Relaxed structures: I4/mmm Pt2Si(112) on Fm-3m CaO(100)

3 cells of Pt2Si(112) on 6 of CaO(100), with [1-31] along [011]; the film is strained by +3.5% and −2.3% in the plane and −0.4% along its normal. The learned potential PET-MAD placed the film on the substrate, for up to three pairs of terminations. DFT then relaxed up to 6 Å on each side of the interface, with the rest of the substrate held and the rest of the film rigid, and the same atoms of each slab alone.

The interface (48 Ca, 48 O, 36 Pt and 18 Si atoms), relaxed in r2SCAN+rVV10:
150
Lattice="6.7783 0 0 0 10.1675 0 0 0 43.2" pbc="T T F"
Ca 1.696 1.692 6.928
Ca 5.085 1.692 6.928
Ca 1.696 5.081 6.928
Ca 5.085 5.081 6.928
Ca 1.696 8.47 6.928
Ca 5.085 8.47 6.928
O -0.001 3.386 6.96
O 3.389 3.386 6.96
O -0.001 6.775 6.96
O 3.389 6.775 6.96
O -0.001 10.165 6.96
O 3.389 10.165 6.96
O 1.694 1.694 9.304
O 5.083 1.694 9.304
Ca 0.001 3.388 9.294
Ca 3.39 3.388 9.294
O 1.694 5.084 9.304
O 5.083 5.084 9.304
Ca 0.001 6.777 9.294
Ca 3.39 6.777 9.294
O 1.694 8.473 9.304
O 5.083 8.473 9.304
Ca 0.001 10.166 9.294
Ca 3.39 10.166 9.294
O 0 0 11.686
O 3.389 0 11.686
Ca 1.695 1.695 11.686
Ca 5.084 1.695 11.686
O 0 3.389 11.686
O 3.389 3.389 11.686
Ca 1.695 5.084 11.686
Ca 5.084 5.084 11.686
O 0 6.778 11.686
O 3.389 6.778 11.686
Ca 1.695 8.473 11.686
Ca 5.084 8.473 11.686
Ca 0 0 14.083
Ca 3.389 0 14.083
O 1.695 1.695 14.083
O 5.084 1.695 14.083
Ca 0 3.389 14.083
Ca 3.389 3.389 14.083
O 1.695 5.084 14.083
O 5.084 5.084 14.083
Ca 0 6.778 14.083
Ca 3.389 6.778 14.083
O 1.695 8.473 14.083
O 5.084 8.473 14.083
O 0 0 16.479
O 3.389 0 16.479
Ca 1.695 1.695 16.479
Ca 5.084 1.695 16.479
O 0 3.389 16.479
O 3.389 3.389 16.479
Ca 1.695 5.084 16.479
Ca 5.084 5.084 16.479
O 0 6.778 16.479
O 3.389 6.778 16.479
Ca 1.695 8.473 16.479
Ca 5.084 8.473 16.479
Ca 0 0 18.876
Ca 3.389 0 18.876
O 1.695 1.695 18.876
O 5.084 1.695 18.876
Ca 0 3.389 18.876
Ca 3.389 3.389 18.876
O 1.695 5.084 18.876
O 5.084 5.084 18.876
Ca 0 6.778 18.876
Ca 3.389 6.778 18.876
O 1.695 8.473 18.876
O 5.084 8.473 18.876
Ca 1.704 5.079 21.214
Ca 5.087 5.103 21.219
O 3.43 6.811 21.238
Ca 5.08 8.478 21.24
O 3.401 0.008 21.289
O 6.764 0.001 21.292
Ca 1.701 1.68 21.27
Ca 5.051 1.675 21.307
O 3.367 3.342 21.275
O 0.009 3.353 21.267
O 6.766 6.811 21.269
Ca 1.728 8.483 21.265
O 1.732 5.081 23.432
O 5.068 5.112 23.442
O 1.758 8.484 23.509
Ca 6.682 3.543 23.621
Ca 3.388 6.731 23.638
Ca 0.007 10.097 23.635
O 5.034 1.651 23.677
Ca 3.413 3.469 23.698
Ca 0.17 6.697 23.716
O 1.541 1.66 23.932
O 5.188 8.479 24.014
Ca 3.312 10.112 24.132
Si 1.161 1.79 25.655
Si 5.392 8.313 25.761
Pt 5.545 1.794 25.903
Pt 5.453 5.945 26.32
Pt 0.891 4.274 26.381
Pt 3.075 2.774 26.54
Si 3.13 5.171 26.493
Pt 3.313 7.567 26.569
Pt 0.309 9.778 26.599
Si 4.429 1.679 28.149
Si 1.969 8.681 28.14
Pt 4.376 9.454 28.208
Pt 2.061 0.921 28.3
Pt 6.601 2.616 28.326
Si 6.563 5.157 28.302
Pt 6.548 7.679 28.288
Pt 4.349 4.291 28.41
Pt 2.004 6.034 28.417
Si 5.423 8.561 30.227
Pt 5.441 0.888 30.27
Si 0.944 1.747 30.27
Pt 3.214 2.593 30.27
Pt 0.924 4.269 30.306
Si 3.188 5.162 30.315
Pt 5.452 6.04 30.303
Pt 3.17 7.719 30.266
Pt 0.929 9.392 30.265
Pt 2.044 0.899 32.273
Si 4.312 1.755 32.279
Pt 6.58 2.616 32.275
Pt 4.303 4.288 32.273
Si 6.572 5.144 32.279
Pt 2.062 6.005 32.275
Pt 6.563 7.678 32.273
Si 2.053 8.533 32.279
Pt 4.321 9.395 32.275
Pt 5.455 0.913 34.251
Si 0.939 1.773 34.331
Pt 3.201 2.643 34.252
Pt 0.936 4.302 34.251
Si 3.198 5.162 34.331
Pt 5.46 6.032 34.252
Pt 3.196 7.692 34.251
Si 5.457 8.551 34.331
Pt 0.941 9.421 34.252
Pt 2.111 0.895 36.196
Pt 6.577 2.668 36.203
Pt 4.371 4.284 36.196
Pt 2.058 6.057 36.203
Pt 6.63 7.673 36.196
Pt 4.317 9.446 36.203
Si 4.341 1.784 36.312
Si 6.601 5.174 36.312
Si 2.082 8.563 36.312

The strained slab of I4/mmm Pt2Si(112) alone (36 Pt and 18 Si atoms), relaxed in r2SCAN+rVV10:
54
Lattice="6.7783 0 0 0 10.1675 0 0 0 24" pbc="T T F"
Si 0.922 1.748 6.964
Si 3.181 5.137 6.964
Si 5.441 8.526 6.964
Pt 5.479 0.846 7.093
Pt 3.142 2.649 7.093
Pt 0.961 4.235 7.093
Pt 5.402 6.038 7.093
Pt 3.22 7.624 7.093
Pt 0.883 9.428 7.093
Pt 2.059 0.891 9.03
Si 4.312 1.75 8.961
Pt 6.566 2.606 9.03
Pt 4.318 4.281 9.03
Si 6.572 5.139 8.961
Pt 2.047 5.996 9.03
Pt 6.578 7.67 9.03
Si 2.053 8.528 8.961
Pt 4.306 9.385 9.03
Pt 5.436 0.892 11.002
Si 0.925 1.752 10.989
Pt 3.194 2.61 11.003
Pt 0.918 4.281 11.002
Si 3.185 5.141 10.989
Pt 5.453 5.999 11.003
Pt 3.177 7.671 11.002
Si 5.444 8.53 10.989
Pt 0.934 9.388 11.003
Pt 2.048 0.896 12.997
Si 4.317 1.752 13.002
Pt 6.585 2.613 12.998
Pt 4.308 4.285 12.997
Si 6.577 5.141 13.002
Pt 2.066 6.003 12.998
Pt 6.567 7.675 12.997
Si 2.058 8.53 13.002
Pt 4.326 9.392 12.998
Pt 5.46 0.91 14.974
Pt 3.205 2.64 14.976
Pt 0.941 4.3 14.974
Pt 5.465 6.029 14.976
Pt 3.2 7.689 14.974
Pt 0.946 9.418 14.976
Si 0.943 1.77 15.055
Si 3.203 5.159 15.055
Si 5.462 8.548 15.055
Pt 2.116 0.892 16.919
Pt 6.582 2.665 16.926
Pt 4.375 4.281 16.919
Pt 2.063 6.054 16.926
Pt 6.635 7.67 16.919
Pt 4.322 9.443 16.926
Si 4.346 1.782 17.036
Si 6.606 5.171 17.036
Si 2.087 8.56 17.036
